Relaxed structures from a DFT study of a Si vacancy near the interface of SiO2 on Si(001) under 1.5% biaxial tension

They can include metastable forms and reference structures, such as a clean host or a free molecule. Learned potentials proposed many of the starting structures, and made any amorphous part.

A periodic cell (H6O69Si132, charge +4), relaxed in r2SCAN:
207
Lattice="11.0519 0 0 0 11.0519 0 0.5807 0.1501 29.684" pbc="T T T"
O 2.849 8.286 0.186
O 8.465 2.697 0.288
Si 4.43 4.152 0.598
Si 1.687 7.183 0.578
Si 9.267 9.198 0.646
Si 3.977 9.423 0.604
Si 1.289 1.235 0.662
Si 7.35 1.569 0.731
Si 7.562 7.445 0.706
Si 9.586 3.781 0.828
Si 2.862 5.467 1.87
Si 8.424 5.561 1.949
Si 0.061 8.298 1.948
Si 5.668 8.276 1.913
Si 5.727 2.772 2.034
Si 2.84 11.035 1.965
Si 8.422 10.952 2.059
Si 0.082 2.606 2.158
Si 4.289 6.824 3.228
Si 4.283 1.344 3.283
Si 1.512 4.101 3.295
Si 7.066 4.17 3.342
Si 9.849 6.839 3.331
Si 1.461 9.65 3.302
Si 9.779 1.235 3.442
Si 6.952 9.65 3.357
Si 2.884 8.219 4.617
Si 2.895 2.715 4.664
Si 8.406 2.716 4.715
Si 0.153 5.46 4.7
Si 5.633 5.489 4.7
Si 8.397 8.227 4.664
Si 5.612 11.029 4.717
Si 0.125 10.944 4.784
Si 1.52 1.321 6.025
Si 7.019 1.333 6.044
Si 4.272 4.075 6.031
Si 9.82 4.069 6.029
Si 1.534 6.845 6.014
Si 7.032 6.85 6.024
Si 4.24 9.597 6.001
Si 9.771 9.567 6.062
Si 5.642 2.689 7.41
Si 11.186 2.682 7.394
Si 8.416 5.442 7.367
Si 2.898 5.465 7.396
Si 5.629 8.224 7.371
Si 11.182 8.189 7.395
Si 2.874 10.968 7.381
Si 8.395 10.982 7.401
Si 4.263 1.275 8.726
Si 9.802 1.297 8.739
Si 1.524 4.053 8.723
Si 7.04 4.072 8.725
Si 4.279 6.843 8.748
Si 9.796 6.8 8.719
Si 1.501 9.586 8.731
Si 7.007 9.587 8.726
Si 8.392 8.179 10.043
Si 2.914 2.676 10.072
Si 8.405 2.678 10.081
Si 5.675 5.45 10.084
Si 11.189 5.426 10.066
Si 2.881 8.217 10.106
Si 5.597 10.918 10.098
Si 11.18 10.955 10.09
Si 1.556 1.277 11.405
Si 6.999 1.265 11.376
Si 9.824 4.03 11.422
Si 4.296 4.072 11.414
Si 1.516 6.788 11.411
Si 9.771 9.534 11.376
Si 7.039 6.825 11.45
Si 4.253 9.544 11.528
Si 11.228 2.647 12.73
Si 11.133 8.135 12.719
Si 8.328 10.879 12.679
Si 5.625 2.652 12.778
Si 2.922 5.436 12.77
Si 8.473 5.493 12.795
Si 5.628 8.094 12.883
Si 2.891 11.002 12.854
Si 9.782 1.183 13.876
Si 7.352 3.785 13.891
Si 1.455 9.498 14.017
Si 1.54 4.05 14.073
Si 6.952 9.599 14.141
Si 9.858 6.804 14.23
Si 4.278 1.363 14.253
Si 4.293 6.66 14.3
Si 11.032 10.819 15.275
Si 8.636 2.583 15.39
Si 2.865 8.225 15.376
Si 8.327 8.185 15.447
Si 3.128 3.039 15.532
Si 11.306 5.412 15.501
Si 5.676 11.029 15.559
O 1.028 0.799 15.988
Si 4.315 4.978 16.246
Si 10.337 3.628 16.656
Si 4.084 9.702 16.706
Si 7.377 1.171 16.777
Si 1.842 6.654 16.777
Si 9.466 9.868 16.85
O 2.442 2.608 16.995
Si 0.924 1.993 17.093
O 5.619 4.598 17.175
O 3.145 5.704 17.163
O 8.447 11.07 17.33
Si 7.332 7.566 17.388
H 3.163 10.612 17.445
O 6.866 2.269 17.88
H 9.803 3.949 17.994
O 1.147 7.301 18.092
O 10.171 9.078 18.08
Si 5.529 8.804 18.262
O 0.446 1.247 18.432
Si 6.41 3.765 18.369
O 7.712 4.693 18.728
O 9.834 6.553 18.899
Si 10.876 7.816 18.867
O 6.082 10.164 18.978
Si 8.254 6.188 19.105
O 5.02 7.745 19.39
O 5.473 3.553 19.645
Si 11.106 1.35 20.01
O 9.492 1.251 20.248
O 4.844 1.028 20.323
O 11.318 8.388 20.296
O 0.608 2.786 20.469
Si 5.754 10.762 20.469
O 7.915 6.519 20.636
Si 4.732 2.594 20.742
O 0.699 11.07 20.692
O 3.191 3.006 20.764
Si 4.727 7.97 20.993
O 7.168 0.122 21.101
O 1.715 5.177 21.061
O 3.208 7.488 21.249
Si 1.765 3.549 21.311
O 4.985 9.561 21.264
Si 11.089 9.692 21.253
O 9.48 9.919 21.335
Si 8.739 0.313 21.361
O 5.722 7.066 21.88
Si 2.45 6.271 22.017
Si 7.168 6.37 22.082
O 5.453 2.777 22.169
O 7.092 4.804 22.482
O 0.682 9.381 22.685
O 8.922 0.984 22.806
O 1.455 3.134 22.831
O 3.578 5.413 22.806
O 1.435 6.893 23.097
O 7.947 7.184 23.228
Si 6.307 3.607 23.26
H 1.926 3.549 23.562
Si 0.734 8.183 23.767
O 7.262 2.576 24.064
Si 8.197 1.254 24.218
O 10.311 7.752 24.202
O 5.326 4.298 24.35
Si 3.991 5.199 24.345
Si 8.814 7.364 24.58
O 7.334 10.978 24.649
O 2.747 4.363 24.992
O 4.216 6.63 25.054
O 1.527 8.689 25.065
O 9.398 1.548 25.266
O 8.826 5.931 25.362
O 5.66 8.88 25.407
O 8.213 8.576 25.488
Si 7.055 9.704 25.63
H 2.994 10.7 25.599
O 0.788 2.739 25.831
Si 4.739 7.734 26.119
Si 2.329 9.531 26.18
Si 10.353 2.276 26.334
Si 2.062 3.636 26.263
O 9.597 3.662 26.766
Si 9.131 5.223 26.781
O 3.466 8.504 26.784
O 3.194 2.708 26.956
O 5.425 4.183 27.12
O 6.997 10.352 27.128
O 5.602 6.882 27.226
O 1.634 4.811 27.285
O 1.278 10.074 27.316
O 10.618 1.154 27.509
O 5.41 1.466 27.462
O 10.329 6.085 27.503
O 7.761 5.314 27.64
Si 4.631 2.87 27.661
Si 6.166 5.471 27.792
Si 6.216 0.246 28.161
Si 11.262 10.887 28.213
Si 0.61 5.563 28.257
O 10.126 9.844 28.783
O 1.446 6.763 28.974
H 7.829 7.348 28.968
O 5.186 10.354 29.009
O 7.307 0.944 29.144
H 2.419 2.255 29.304
O 4.422 3.175 29.258
O 11.148 4.485 29.355
O 5.851 5.4 29.406
O 0.909 0.286 29.617

A periodic cell (H6O69Si132, net moment 2 μB), relaxed in r2SCAN:
207
Lattice="11.0519 0 0 0 11.0519 0 0.5807 0.1501 29.684" pbc="T T T"
O 2.86 8.282 0.168
O 8.46 2.704 0.267
Si 1.7 7.184 0.623
Si 3.981 9.419 0.636
Si 1.309 1.254 0.718
Si 4.447 4.165 0.651
Si 9.295 9.216 0.709
Si 7.354 1.576 0.773
Si 7.588 7.465 0.756
Si 9.577 3.781 0.854
Si 2.869 5.475 1.865
Si 5.673 8.291 1.919
Si 5.751 2.783 2.037
Si 8.449 5.561 1.95
Si 0.09 8.295 1.951
Si 2.856 11.03 1.973
Si 8.421 10.972 2.059
Si 0.058 2.611 2.169
Si 4.294 1.357 3.297
Si 1.518 4.101 3.304
Si 4.304 6.826 3.254
Si 9.866 6.843 3.345
Si 1.472 9.654 3.337
Si 7.086 4.179 3.372
Si 6.958 9.664 3.373
Si 9.783 1.23 3.484
Si 2.897 8.223 4.609
Si 2.905 2.722 4.656
Si 8.42 2.719 4.712
Si 0.166 5.463 4.697
Si 5.648 5.487 4.695
Si 8.409 8.235 4.65
Si 5.622 11.038 4.717
Si 0.14 10.954 4.785
Si 1.532 1.333 6.037
Si 4.281 4.081 6.038
Si 9.829 4.075 6.039
Si 1.547 6.852 6.021
Si 7.042 6.86 6.026
Si 4.248 9.605 6.01
Si 7.027 1.347 6.055
Si 9.781 9.573 6.067
Si 0.147 2.694 7.391
Si 5.65 2.697 7.405
Si 2.912 5.471 7.384
Si 8.424 5.453 7.359
Si 5.645 8.233 7.362
Si 11.186 8.196 7.383
Si 2.885 10.981 7.375
Si 8.408 10.989 7.391
Si 4.277 1.281 8.732
Si 9.807 1.311 8.739
Si 1.538 4.068 8.722
Si 7.048 4.084 8.727
Si 9.809 6.806 8.721
Si 4.288 6.853 8.745
Si 1.506 9.597 8.724
Si 7.019 9.595 8.725
Si 8.403 8.185 10.039
Si 2.928 2.689 10.063
Si 8.414 2.693 10.081
Si 11.198 5.428 10.059
Si 5.682 5.464 10.082
Si 2.887 8.232 10.092
Si 5.622 10.93 10.095
Si 11.186 10.966 10.078
Si 1.563 1.292 11.392
Si 6.996 1.291 11.386
Si 4.309 4.077 11.419
Si 9.824 4.065 11.42
Si 1.518 6.808 11.405
Si 9.774 9.552 11.373
Si 7.058 6.826 11.457
Si 4.264 9.554 11.518
Si 11.224 2.655 12.702
Si 11.131 8.151 12.718
Si 8.337 10.902 12.674
Si 5.668 2.689 12.782
Si 2.931 5.459 12.756
Si 8.461 5.46 12.798
Si 2.904 11.016 12.836
Si 5.64 8.106 12.873
Si 9.794 1.202 13.886
Si 1.536 4.066 14.04
Si 1.458 9.525 14.007
Si 7.168 3.979 14.068
Si 6.972 9.596 14.131
Si 4.291 1.393 14.221
Si 9.808 6.836 14.204
Si 4.296 6.683 14.303
Si 8.606 2.611 15.315
Si 11.079 10.87 15.272
Si 11.285 5.437 15.447
Si 2.868 8.252 15.364
Si 3.136 3.074 15.496
Si 8.38 8.275 15.489
Si 5.688 11.048 15.529
O 1.091 0.875 15.947
Si 4.321 5.002 16.215
Si 10.304 3.649 16.599
Si 7.413 1.185 16.732
Si 1.828 6.66 16.728
Si 4.099 9.724 16.699
Si 9.518 9.897 16.761
Si 0.931 2.062 17.043
O 2.446 2.687 16.985
O 3.131 5.716 17.137
O 5.546 4.533 17.215
Si 7.149 7.408 17.266
O 8.474 11.08 17.292
H 3.179 10.647 17.425
O 6.868 2.234 17.886
H 9.816 3.994 17.952
O 10.181 9.107 18.041
O 1.112 7.271 18.061
Si 5.533 8.745 18.22
O 0.472 1.311 18.405
Si 6.404 3.728 18.357
O 7.691 4.654 18.754
Si 10.824 7.807 18.79
O 9.773 6.56 18.85
Si 8.173 6.209 19.012
O 6.085 10.096 18.995
O 4.954 7.745 19.395
O 5.487 3.502 19.664
Si 11.109 1.335 19.964
O 9.497 1.233 20.232
O 4.838 0.98 20.348
O 11.274 8.346 20.25
O 0.604 2.741 20.527
Si 5.759 10.713 20.456
O 7.878 6.521 20.586
O 0.692 11.031 20.62
Si 4.741 2.551 20.741
O 3.196 2.964 20.785
Si 4.711 7.956 20.985
O 7.166 0.107 21.101
O 1.719 5.138 21.084
Si 11.082 9.655 21.187
Si 8.739 0.299 21.339
Si 1.775 3.509 21.332
O 3.191 7.48 21.289
O 4.993 9.537 21.301
O 9.48 9.907 21.337
O 5.698 7.036 21.878
Si 2.439 6.248 22.029
Si 7.16 6.356 22.027
O 5.444 2.745 22.186
O 7.09 4.788 22.45
O 0.705 9.354 22.616
O 8.922 0.976 22.789
O 3.566 5.395 22.826
O 1.488 3.111 22.866
O 1.405 6.858 23.105
Si 6.312 3.6 23.242
O 7.939 7.155 23.199
H 1.965 3.54 23.585
Si 0.724 8.184 23.728
O 7.279 2.579 24.051
Si 8.211 1.254 24.205
O 10.287 7.798 24.158
O 5.345 4.299 24.341
Si 4.005 5.193 24.358
Si 8.801 7.366 24.549
O 7.343 10.984 24.65
O 2.772 4.355 25.02
O 4.233 6.632 25.047
O 1.519 8.705 25.02
O 9.423 1.556 25.239
O 8.859 5.944 25.345
O 5.646 8.897 25.424
O 8.188 8.572 25.46
Si 7.048 9.716 25.643
H 2.989 10.691 25.59
O 0.802 2.745 25.851
Si 4.734 7.735 26.128
Si 2.306 9.528 26.166
Si 10.359 2.278 26.338
Si 2.076 3.64 26.3
O 9.589 3.667 26.733
Si 9.145 5.236 26.776
O 3.436 8.489 26.758
O 3.208 2.711 26.982
O 5.43 4.188 27.119
O 7.003 10.369 27.13
O 5.594 6.882 27.227
O 1.642 4.827 27.294
O 1.242 10.073 27.275
O 10.606 1.146 27.495
O 5.419 1.467 27.47
O 10.349 6.081 27.493
O 7.76 5.335 27.604
Si 4.649 2.874 27.696
Si 6.168 5.474 27.811
Si 6.222 0.248 28.198
Si 11.266 10.893 28.231
Si 0.615 5.562 28.294
O 10.148 9.86 28.82
O 1.447 6.758 29.001
H 7.873 7.373 29.009
O 5.189 10.341 29.008
O 7.313 0.949 29.159
O 4.456 3.189 29.276
O 11.135 4.456 29.338
H 2.454 2.308 29.397
O 5.867 5.401 29.41
O 0.978 0.322 29.57

A periodic cell (H6O69Si132, charge +2), relaxed in r2SCAN:
207
Lattice="11.0519 0 0 0 11.0519 0 0.5807 0.1501 29.684" pbc="T T T"
O 2.852 8.29 0.172
O 8.455 2.708 0.272
Si 4.44 4.162 0.64
Si 1.694 7.188 0.61
Si 3.974 9.426 0.625
Si 1.301 1.254 0.705
Si 7.579 7.465 0.744
Si 9.287 9.214 0.695
Si 7.349 1.579 0.763
Si 9.573 3.786 0.846
Si 2.863 5.478 1.856
Si 8.437 5.564 1.947
Si 0.081 8.297 1.944
Si 5.666 8.294 1.907
Si 5.743 2.784 2.035
Si 2.85 11.036 1.968
Si 8.418 10.971 2.051
Si 0.057 2.615 2.162
Si 4.295 6.833 3.237
Si 4.287 1.36 3.291
Si 1.512 4.107 3.293
Si 9.857 6.846 3.336
Si 1.465 9.658 3.324
Si 7.074 4.184 3.365
Si 6.951 9.667 3.36
Si 9.776 1.235 3.469
Si 2.897 2.729 4.647
Si 2.891 8.226 4.598
Si 8.399 8.238 4.641
Si 8.414 2.722 4.703
Si 0.158 5.465 4.69
Si 5.634 5.499 4.686
Si 5.617 11.041 4.709
Si 0.133 10.957 4.775
Si 1.52 1.342 6.023
Si 7.022 1.351 6.045
Si 4.266 4.095 6.027
Si 9.822 4.077 6.029
Si 1.539 6.856 6.007
Si 7.031 6.867 6.016
Si 4.242 9.608 5.996
Si 9.768 9.58 6.052
Si 8.412 5.453 7.345
Si 5.647 2.716 7.384
Si 11.186 2.692 7.388
Si 2.889 5.473 7.385
Si 5.638 8.242 7.357
Si 11.177 8.2 7.366
Si 2.88 10.988 7.356
Si 8.403 10.994 7.387
Si 4.265 1.306 8.696
Si 9.795 1.316 8.739
Si 1.512 4.067 8.731
Si 7.046 4.084 8.721
Si 9.795 6.813 8.695
Si 4.278 6.857 8.729
Si 1.488 9.613 8.698
Si 7.013 9.605 8.722
Si 8.408 8.182 10.029
Si 2.921 2.682 10.059
Si 8.403 2.693 10.091
Si 11.142 5.414 10.06
Si 5.669 5.464 10.067
Si 2.874 8.248 10.06
Si 5.632 10.991 10.064
Si 11.178 10.97 10.078
Si 1.466 6.838 11.341
Si 1.547 1.298 11.399
Si 6.987 1.317 11.418
Si 4.325 4.053 11.405
Si 7.053 6.82 11.431
Si 4.226 9.645 11.431
Si 9.761 9.561 11.368
Si 9.773 4.067 11.467
Si 11.222 2.66 12.723
Si 2.877 5.428 12.66
Si 11.116 8.146 12.715
Si 5.689 8.252 12.733
Si 8.34 10.908 12.684
Si 5.658 2.692 12.84
Si 8.366 5.423 12.867
Si 2.901 11.027 12.852
Si 4.096 7.003 13.846
Si 9.811 1.182 13.903
Si 1.438 9.522 14.007
Si 1.561 4.077 14.051
Si 9.741 6.856 14.17
Si 6.985 9.614 14.158
Si 4.276 1.381 14.259
Si 7.063 3.989 14.282
Si 8.602 2.539 15.339
Si 11.088 10.85 15.308
Si 11.158 5.351 15.382
Si 2.944 8.268 15.395
Si 3.146 3.08 15.542
Si 8.341 8.225 15.529
Si 5.686 11.049 15.559
O 4.247 4.243 15.921
O 1.098 0.87 15.966
Si 5.817 4.58 16.285
Si 1.432 6.89 16.488
Si 10.271 3.593 16.645
O 5.921 6.187 16.597
Si 7.451 1.103 16.799
Si 4.131 9.737 16.772
Si 9.524 9.829 16.769
O 2.425 2.726 16.992
Si 0.933 2.045 17.077
Si 7.042 7.245 17.257
O 8.488 10.987 17.29
H 3.136 10.617 17.446
O 1.008 7.393 17.944
H 9.829 4.015 17.986
O 7.067 2.029 18.093
O 10.085 9.098 18.118
Si 6.566 3.57 18.346
Si 5.563 8.726 18.285
O 0.48 1.288 18.423
O 7.78 4.578 18.829
O 9.772 6.547 18.899
Si 10.761 7.829 18.862
O 6.163 10.058 19.023
Si 8.179 6.155 19.071
O 4.934 7.728 19.42
O 5.476 3.473 19.533
Si 11.127 1.326 19.999
O 4.871 0.972 20.295
O 9.518 1.218 20.252
O 11.32 8.342 20.273
O 0.626 2.744 20.516
Si 5.789 10.711 20.473
O 7.857 6.536 20.609
O 0.724 11.024 20.641
Si 4.757 2.55 20.675
O 3.215 2.972 20.707
Si 4.696 7.959 21.021
O 1.733 5.135 21.081
O 7.187 11.148 21.131
Si 11.114 9.656 21.228
Si 1.811 3.504 21.319
O 3.176 7.486 21.307
O 4.987 9.546 21.294
O 9.508 9.888 21.334
Si 8.764 0.282 21.365
O 5.69 7.047 21.905
O 5.476 2.771 22.1
Si 2.437 6.242 22.051
Si 7.15 6.367 22.067
O 7.093 4.798 22.463
O 0.732 9.344 22.647
O 8.962 0.944 22.812
O 1.565 3.068 22.843
O 3.574 5.394 22.828
O 1.393 6.84 23.118
Si 6.313 3.586 23.219
O 7.933 7.173 23.22
H 2.008 3.506 23.579
Si 0.727 8.167 23.76
O 7.274 2.549 24.006
Si 8.214 1.237 24.212
O 10.282 7.797 24.163
O 5.328 4.249 24.321
Si 4.008 5.174 24.363
Si 8.801 7.367 24.574
O 7.343 10.969 24.647
O 2.762 4.348 25.012
O 4.256 6.607 25.056
O 1.52 8.674 25.052
O 9.405 1.559 25.258
O 8.854 5.937 25.352
O 5.651 8.884 25.419
O 8.196 8.569 25.488
Si 7.047 9.709 25.649
H 2.99 10.673 25.589
O 0.794 2.74 25.843
Si 4.744 7.724 26.132
Si 2.315 9.515 26.182
Si 10.357 2.276 26.346
Si 2.067 3.636 26.294
O 9.595 3.665 26.751
Si 9.142 5.231 26.785
O 3.448 8.477 26.768
O 3.2 2.71 26.981
O 5.42 4.194 27.119
O 6.995 10.369 27.132
O 5.606 6.886 27.239
O 1.635 4.824 27.289
O 1.258 10.067 27.294
O 10.613 1.144 27.501
O 5.418 1.474 27.464
O 10.342 6.086 27.498
O 7.761 5.325 27.618
Si 4.641 2.877 27.688
Si 6.169 5.473 27.814
Si 6.215 0.255 28.189
Si 11.269 10.888 28.231
Si 0.612 5.566 28.285
O 10.143 9.854 28.814
O 1.446 6.763 28.992
H 7.864 7.367 28.999
O 5.178 10.355 29.007
O 7.304 0.951 29.16
O 4.448 3.185 29.274
O 11.138 4.47 29.348
H 2.441 2.302 29.376
O 5.867 5.398 29.416
O 0.96 0.312 29.589

A periodic cell (H6O69Si132, net moment 2 μB), relaxed in r2SCAN:
207
Lattice="11.0519 0 0 0 11.0519 0 0.5807 0.1501 29.684" pbc="T T T"
O 2.851 8.283 0.16
O 8.451 2.702 0.264
Si 4.439 4.163 0.647
Si 1.693 7.185 0.618
Si 3.974 9.419 0.625
Si 1.296 1.254 0.715
Si 7.575 7.461 0.748
Si 9.283 9.21 0.7
Si 7.346 1.574 0.77
Si 9.566 3.778 0.855
Si 2.858 5.473 1.856
Si 8.432 5.557 1.945
Si 0.078 8.291 1.943
Si 5.661 8.288 1.908
Si 5.74 2.778 2.031
Si 2.846 11.027 1.963
Si 8.411 10.966 2.051
Si 0.047 2.609 2.168
Si 4.29 6.826 3.242
Si 4.281 1.352 3.288
Si 1.507 4.1 3.297
Si 9.852 6.84 3.336
Si 1.459 9.651 3.327
Si 7.07 4.174 3.367
Si 6.946 9.66 3.363
Si 9.77 1.224 3.477
Si 2.891 2.719 4.645
Si 2.881 8.218 4.599
Si 8.393 8.229 4.64
Si 8.405 2.712 4.703
Si 0.15 5.458 4.688
Si 5.627 5.484 4.683
Si 5.607 11.032 4.707
Si 0.126 10.947 4.776
Si 1.517 1.331 6.024
Si 7.011 1.341 6.046
Si 4.259 4.081 6.029
Si 9.814 4.067 6.029
Si 1.526 6.848 6.011
Si 7.024 6.85 6.01
Si 4.232 9.598 5.997
Si 9.763 9.567 6.056
Si 8.406 5.444 7.345
Si 5.626 8.218 7.344
Si 5.636 2.702 7.387
Si 11.181 2.684 7.38
Si 2.876 5.459 7.378
Si 11.165 8.19 7.373
Si 2.87 10.979 7.357
Si 8.389 10.978 7.382
Si 4.26 1.291 8.703
Si 9.791 1.3 8.727
Si 1.497 4.061 8.729
Si 7.04 4.074 8.721
Si 4.263 6.838 8.722
Si 9.784 6.796 8.707
Si 1.485 9.599 8.704
Si 6.999 9.573 8.707
Si 8.383 8.165 10.034
Si 5.607 10.937 10.044
Si 2.904 2.68 10.051
Si 8.408 2.678 10.078
Si 11.137 5.412 10.07
Si 5.659 5.453 10.059
Si 2.862 8.225 10.055
Si 11.165 10.959 10.071
Si 6.998 1.249 11.355
Si 1.533 1.295 11.387
Si 4.308 4.048 11.399
Si 1.478 6.812 11.364
Si 7.018 6.812 11.446
Si 9.758 9.534 11.364
Si 4.232 9.588 11.442
Si 9.767 4.056 11.473
Si 5.653 2.6 12.733
Si 11.235 2.67 12.733
Si 2.915 5.472 12.68
Si 11.094 8.122 12.713
Si 8.349 10.888 12.68
Si 5.63 8.2 12.778
Si 2.862 10.98 12.803
Si 8.332 5.408 12.854
Si 9.804 1.194 13.902
Si 1.599 4.102 14.041
Si 1.401 9.523 14.001
Si 4.179 6.888 14.115
Si 6.978 9.589 14.139
Si 4.26 1.316 14.177
Si 7.029 3.877 14.179
Si 9.742 6.795 14.174
Si 8.602 2.554 15.335
O 4.947 6.027 15.313
Si 11.091 10.882 15.298
Si 3.26 3.085 15.442
Si 11.245 5.425 15.405
Si 2.798 8.27 15.381
Si 8.381 8.241 15.5
Si 5.679 11.032 15.533
Si 5.268 4.462 15.69
O 1.141 0.869 15.951
Si 10.33 3.621 16.579
Si 1.701 6.672 16.697
Si 4.109 9.686 16.706
Si 7.441 1.124 16.777
Si 9.538 9.854 16.765
O 2.533 2.739 16.922
Si 1.021 2.087 17.02
O 5.752 4.324 17.248
Si 7.204 7.361 17.32
O 8.474 11.001 17.298
H 3.223 10.598 17.488
H 9.875 3.99 17.936
O 7.02 2.1 18.037
O 1.078 7.36 18.046
O 10.134 9.106 18.098
Si 5.546 8.69 18.219
O 0.589 1.363 18.41
Si 6.565 3.607 18.461
Si 10.811 7.828 18.843
O 7.813 4.582 18.863
O 9.816 6.541 18.928
O 6.063 10.068 18.975
Si 8.224 6.163 19.073
O 4.947 7.712 19.404
O 5.595 3.446 19.735
Si 11.171 1.347 19.956
O 9.555 1.232 20.201
O 11.294 8.36 20.292
O 4.848 0.951 20.383
Si 5.784 10.689 20.443
O 0.638 2.748 20.554
O 7.891 6.511 20.629
O 0.745 11.039 20.618
Si 4.775 2.522 20.779
O 3.24 2.982 20.764
Si 4.722 7.939 20.994
O 7.211 11.146 21.036
O 1.743 5.14 21.091
Si 11.126 9.681 21.217
Si 8.771 0.324 21.315
Si 1.822 3.512 21.34
O 3.195 7.492 21.308
O 5.044 9.511 21.309
O 9.529 9.943 21.38
O 5.688 6.998 21.887
Si 2.447 6.255 22.042
Si 7.153 6.334 22.056
O 5.432 2.712 22.247
O 7.09 4.763 22.471
O 0.752 9.377 22.646
O 8.893 1.04 22.753
O 3.571 5.402 22.841
O 1.565 3.097 22.873
O 1.402 6.859 23.111
O 7.907 7.147 23.231
Si 6.308 3.588 23.28
H 2.023 3.542 23.594
Si 0.727 8.186 23.738
O 7.272 2.58 24.105
O 10.273 7.812 24.121
Si 8.218 1.259 24.198
O 5.346 4.312 24.367
Si 4.006 5.205 24.374
Si 8.803 7.366 24.556
O 7.372 10.97 24.631
O 2.771 4.369 25.032
O 4.231 6.647 25.056
O 1.497 8.67 25.058
O 9.445 1.546 25.218
O 8.88 5.942 25.345
O 5.659 8.9 25.423
O 8.202 8.568 25.479
Si 7.062 9.717 25.639
H 2.963 10.68 25.562
O 0.803 2.746 25.846
Si 4.742 7.746 26.134
Si 2.3 9.523 26.172
Si 10.362 2.272 26.33
Si 2.074 3.64 26.302
O 9.585 3.657 26.727
Si 9.145 5.227 26.775
O 3.449 8.507 26.766
O 3.205 2.705 26.978
O 5.42 4.191 27.121
O 7.008 10.383 27.119
O 5.598 6.887 27.231
O 1.639 4.819 27.304
O 1.25 10.078 27.288
O 10.603 1.142 27.488
O 5.415 1.47 27.466
O 10.344 6.072 27.499
O 7.756 5.327 27.595
Si 4.643 2.874 27.694
Si 6.165 5.474 27.811
Si 6.219 0.25 28.191
Si 11.259 10.891 28.232
Si 0.611 5.558 28.299
O 10.138 9.854 28.811
O 1.44 6.759 28.995
H 7.863 7.368 28.999
O 5.186 10.337 28.996
O 7.306 0.949 29.156
O 4.445 3.188 29.273
O 11.132 4.455 29.347
H 2.438 2.301 29.385
O 5.867 5.397 29.41
O 0.953 0.323 29.58
